Relaxed structures: I41/a SrAu2O4(110) on F-43m GaAs(110)

2 cells of SrAu2O4(110) on 4 of GaAs(110), with [1-1-1] along [1-1-2]; the film is strained by +3.1% and −1.8% in the plane and −0.6% along its normal. The learned potential PET-MAD placed the film on the substrate, for up to three pairs of terminations. DFT then relaxed up to 6 Å on each side of the interface, with the rest of the substrate held and the rest of the film rigid, and the same atoms of each slab alone.

The interface (48 As, 36 Au, 48 Ga, 72 O and 18 Sr atoms), relaxed in r2SCAN+rVV10:
222
Lattice="3.9949 5.6497 0 -11.9848 5.6497 0 0 0 57.6" pbc="T T F"
As -0.008 1.229 7.2
As -7.998 6.878 7.2
As -4.003 6.878 7.2
As -0.008 6.878 7.2
Ga -2.005 2.421 7.869
Ga -9.995 8.071 7.869
Ga -6 8.071 7.869
Ga -2.005 8.071 7.869
Ga -0.001 0.015 9.353
Ga -7.991 5.665 9.353
Ga -3.996 5.665 9.353
Ga -0.001 5.665 9.353
As -5.995 4.246 9.453
As -2 4.246 9.453
As 1.995 4.246 9.453
As -5.995 9.896 9.453
As -0.001 1.387 11.419
As -7.991 7.037 11.419
As -3.996 7.037 11.419
As -0.001 7.037 11.419
Ga -1.998 2.811 11.45
Ga -9.988 8.46 11.45
Ga -5.992 8.46 11.45
Ga -1.998 8.46 11.45
Ga 0 0 13.432
As -5.992 4.237 13.432
As -1.998 4.237 13.432
As 1.998 4.237 13.432
Ga -7.99 5.65 13.432
Ga -3.995 5.65 13.432
Ga 0 5.65 13.432
As -5.992 9.887 13.432
As 0 1.412 15.43
Ga -5.992 2.825 15.43
Ga -1.998 2.825 15.43
Ga 1.998 2.825 15.43
As -7.99 7.062 15.43
As -3.995 7.062 15.43
As 0 7.062 15.43
Ga -5.992 8.475 15.43
Ga 0 0 17.427
As -5.992 4.237 17.427
As -1.998 4.237 17.427
As 1.998 4.237 17.427
Ga -7.99 5.65 17.427
Ga -3.995 5.65 17.427
Ga 0 5.65 17.427
As -5.992 9.887 17.427
As 0 1.412 19.425
Ga -5.992 2.825 19.425
Ga -1.998 2.825 19.425
Ga 1.998 2.825 19.425
As -7.99 7.062 19.425
As -3.995 7.062 19.425
As 0 7.062 19.425
Ga -5.992 8.475 19.425
Ga 0 0 21.422
As -5.992 4.237 21.422
As -1.998 4.237 21.422
As 1.998 4.237 21.422
Ga -7.99 5.65 21.422
Ga -3.995 5.65 21.422
Ga 0 5.65 21.422
As -5.992 9.887 21.422
As 0 1.412 23.42
Ga -5.992 2.825 23.42
Ga -1.998 2.825 23.42
Ga 1.998 2.825 23.42
As -7.99 7.062 23.42
As -3.995 7.062 23.42
As 0 7.062 23.42
Ga -5.992 8.475 23.42
As -6.001 4.223 25.427
As -2.045 4.248 25.389
As 2.002 4.242 25.42
Ga -0.025 5.62 25.375
As -5.956 9.878 25.402
Ga -7.955 11.256 25.374
Ga -7.96 5.67 25.474
Ga -4.031 5.725 25.508
As 0.065 1.433 27.31
Ga -2.047 2.72 27.283
As -0.105 7.046 27.322
Ga -5.809 8.443 27.403
Ga -2.208 8.417 27.404
Ga 2.042 2.928 27.496
As -7.934 7.167 27.478
As -4.036 6.822 27.673
As -5.897 10.084 29.229
Ga 0.085 5.614 29.285
Ga 3.832 5.67 29.273
As -1.593 3.67 29.482
As -6.296 4.133 29.459
As 1.983 4.129 29.63
Ga -7.97 6.01 29.675
O -3.078 4.304 30.282
O -0.488 6.839 30.521
Ga -4.443 3.048 30.596
Au -1.269 1.746 30.899
Au -4.311 9.136 30.881
O -8.128 6.783 31.289
O -5.745 8.285 31.915
Sr -2.378 6.326 32.065
Sr -7.94 9.175 32.108
O -10.475 5.686 32.267
O -4.388 2.913 32.456
O 2.91 6.004 32.476
O -3.06 8.654 32.548
Au -8.631 5.73 32.959
Au 0.481 1.509 33.091
Au -2.464 2.931 33.144
Au -5.643 4.343 33.106
O -4.133 5.559 33.63
O -9.971 8.391 33.568
O -6.807 5.778 33.793
O -0.615 3.003 33.876
Sr 1.004 5.038 34.218
Sr -5.082 7.882 34.192
O -1.519 6.016 34.441
O -7.455 8.856 34.528
O -9.134 4.774 34.662
O -3.17 1.814 34.896
Au -7.045 10.693 35.248
Au -3.087 4.992 35.261
Au -1.081 7.816 35.284
Au -9.041 7.852 35.262
O 3.026 5.337 35.789
O -2.997 8.158 35.775
O -4.662 3.992 36.041
O -10.628 6.857 36.015
Sr -1.053 2.203 36.344
Sr -7.072 5.031 36.314
O 0.591 4.285 36.611
O -5.402 7.11 36.611
O -2.095 4.486 36.933
O -8.088 7.311 36.933
Au 2.433 4.307 37.414
Au -0.565 5.72 37.415
Au -3.56 7.132 37.414
Au -6.558 8.545 37.415
O 0.964 6.951 37.897
O -5.029 9.776 37.897
O -1.722 7.153 38.221
O -7.714 9.977 38.221
Sr -4.061 3.599 38.509
Sr -10.053 6.424 38.509
O -0.481 1.779 38.81
O -6.473 4.604 38.81
O 1.851 3.293 39.056
O -4.141 6.118 39.056
Au -0.065 3.601 39.587
Au -6.057 6.426 39.587
Au 1.932 6.426 39.585
Au -4.06 9.251 39.585
O -1.982 3.909 40.111
O -7.975 6.734 40.111
O 0.352 5.424 40.362
O -5.64 8.248 40.362
Sr -2.065 6.426 40.661
Sr -8.058 9.251 40.661
O -4.403 2.873 40.951
O -10.396 5.697 40.951
O 2.899 5.899 41.273
O -3.094 8.724 41.273
Au 0.433 1.483 41.756
Au -2.561 2.895 41.754
Au -5.559 4.308 41.756
Au -8.554 5.72 41.754
O -4.03 5.539 42.237
O -10.022 8.364 42.237
O -0.723 2.915 42.562
O -6.715 5.74 42.562
Sr 0.933 5.012 42.849
Sr -5.059 7.836 42.849
O -1.48 6.016 43.15
O -7.472 8.841 43.15
O -3.142 1.881 43.396
O -9.135 4.706 43.396
Au -3.061 5.014 43.925
Au -9.054 7.839 43.925
Au -1.063 7.839 43.927
Au -7.056 10.664 43.927
O 3.011 5.322 44.452
O -2.981 8.147 44.452
O -4.642 4.011 44.702
O -10.634 6.836 44.702
Sr -1.049 2.182 45.047
Sr -7.042 5.007 45.047
O 0.602 4.286 45.28
O -5.39 7.111 45.28
O -2.081 4.487 45.582
O -8.074 7.311 45.582
Au 2.433 4.3 46.101
Au -0.56 5.723 46.059
Au -3.559 7.125 46.101
Au -6.552 8.548 46.059
O 0.97 6.951 46.522
O -5.023 9.776 46.522
O -1.716 7.149 46.873
O -7.709 9.974 46.873
Sr -3.997 3.608 47.249
Sr -9.99 6.432 47.249
O -0.506 1.76 47.548
O -6.499 4.585 47.548
O 1.87 3.286 47.744
O -4.123 6.111 47.744
Au -0.09 3.605 48.243
Au -6.083 6.43 48.243
Au 1.833 6.479 48.272
Au -4.16 9.304 48.272
O -1.973 3.975 48.609
O -7.966 6.8 48.609
O 0.255 5.454 48.922
O -5.737 8.279 48.922
Sr -2.012 6.303 49.198
Sr -8.005 9.127 49.198
O -4.21 2.668 49.606
O -10.202 5.493 49.606
O 2.576 5.942 50.041
O -3.416 8.767 50.041
Au 0.391 0.826 50.372
Au -5.602 3.65 50.372

The strained slab of I41/a SrAu2O4(110) alone (36 Au, 72 O and 18 Sr atoms), relaxed in r2SCAN+rVV10:
126
Lattice="3.9949 5.6497 0 -11.9848 5.6497 0 0 0 32" pbc="T T F"
Au 1.35 5.651 6.55
Au -4.642 8.475 6.55
O -1.657 4.115 6.583
O -7.649 6.94 6.583
O -0.442 4.79 7.096
O -6.434 7.615 7.096
O -4.263 3.024 7.233
O -10.256 5.849 7.233
Sr -2.042 6.571 7.235
Sr -8.035 9.396 7.235
O 3.057 5.949 7.554
O -2.936 8.774 7.554
Au 0.524 1.576 8.041
Au -5.468 4.401 8.041
Au -2.461 2.985 8.102
Au -8.454 5.81 8.102
O -3.979 5.622 8.637
O -9.971 8.447 8.637
O -0.683 2.85 9.01
O -6.675 5.675 9.01
Sr 0.842 4.953 9.39
Sr -5.15 7.778 9.39
O -1.477 6.051 9.599
O -7.47 8.875 9.599
O -3.171 1.901 9.67
O -9.164 4.725 9.67
Au -3.063 5.042 10.34
Au -9.055 7.867 10.34
Au -1.064 7.886 10.308
Au -7.056 10.711 10.308
O 3.013 5.336 10.886
O -2.979 8.161 10.886
O -4.646 4.041 11.086
O -10.638 6.866 11.086
Sr -1.102 2.179 11.409
Sr -7.095 5.003 11.409
O 0.57 4.288 11.71
O -5.422 7.113 11.71
O -2.115 4.49 12.032
O -8.108 7.314 12.032
Au 2.412 4.31 12.513
Au -0.586 5.723 12.515
Au -3.58 7.135 12.513
Au -6.578 8.548 12.515
O 0.944 6.954 12.996
O -5.049 9.779 12.996
O -1.742 7.156 13.321
O -7.734 9.981 13.321
Sr -4.081 3.602 13.608
Sr -10.073 6.427 13.608
O -0.501 1.782 13.909
O -6.494 4.607 13.909
O 1.831 3.296 14.156
O -4.161 6.121 14.156
Au -0.085 3.605 14.686
Au -6.077 6.429 14.686
Au 1.912 6.43 14.684
Au -4.08 9.254 14.684
O -2.003 3.913 15.211
O -7.995 6.737 15.211
O 0.332 5.427 15.461
O -5.66 8.252 15.461
Sr -2.086 6.429 15.761
Sr -8.078 9.254 15.761
O -4.423 2.876 16.05
O -10.416 5.701 16.05
O 2.878 5.902 16.373
O -3.114 8.727 16.373
Au 0.413 1.486 16.855
Au -2.581 2.898 16.854
Au -5.579 4.311 16.855
Au -8.574 5.723 16.854
O -4.05 5.542 17.337
O -10.043 8.367 17.337
O -0.743 2.918 17.661
O -6.736 5.743 17.661
Sr 0.913 5.015 17.948
Sr -5.08 7.84 17.948
O -1.5 6.019 18.25
O -7.492 8.844 18.25
O -3.162 1.884 18.496
O -9.155 4.709 18.496
Au -3.082 5.017 19.025
Au -9.074 7.842 19.025
Au -1.083 7.842 19.026
Au -7.076 10.667 19.026
O 2.991 5.325 19.551
O -3.001 8.15 19.551
O -4.662 4.014 19.802
O -10.654 6.839 19.802
Sr -1.07 2.185 20.146
Sr -7.062 5.01 20.146
O 0.582 4.289 20.379
O -5.41 7.114 20.379
O -2.101 4.49 20.681
O -8.094 7.314 20.681
Au 2.413 4.303 21.201
Au -0.58 5.727 21.159
Au -3.579 7.128 21.201
Au -6.573 8.552 21.159
O 0.949 6.954 21.622
O -5.043 9.779 21.622
O -1.737 7.152 21.973
O -7.729 9.977 21.973
Sr -4.017 3.611 22.349
Sr -10.01 6.436 22.349
O -0.526 1.763 22.647
O -6.519 4.588 22.647
O 1.85 3.289 22.843
O -4.143 6.114 22.843
Au -0.11 3.608 23.342
Au -6.103 6.433 23.342
Au 1.813 6.482 23.372
Au -4.18 9.307 23.372
O -1.994 3.978 23.708
O -7.986 6.803 23.708
O 0.235 5.457 24.022
O -5.757 8.282 24.022
Sr -2.033 6.306 24.298
Sr -8.025 9.131 24.298
O -4.23 2.671 24.705
O -10.222 5.496 24.705
O 2.556 5.945 25.14
O -3.437 8.77 25.14
Au 0.371 0.829 25.472
Au -5.622 3.654 25.472
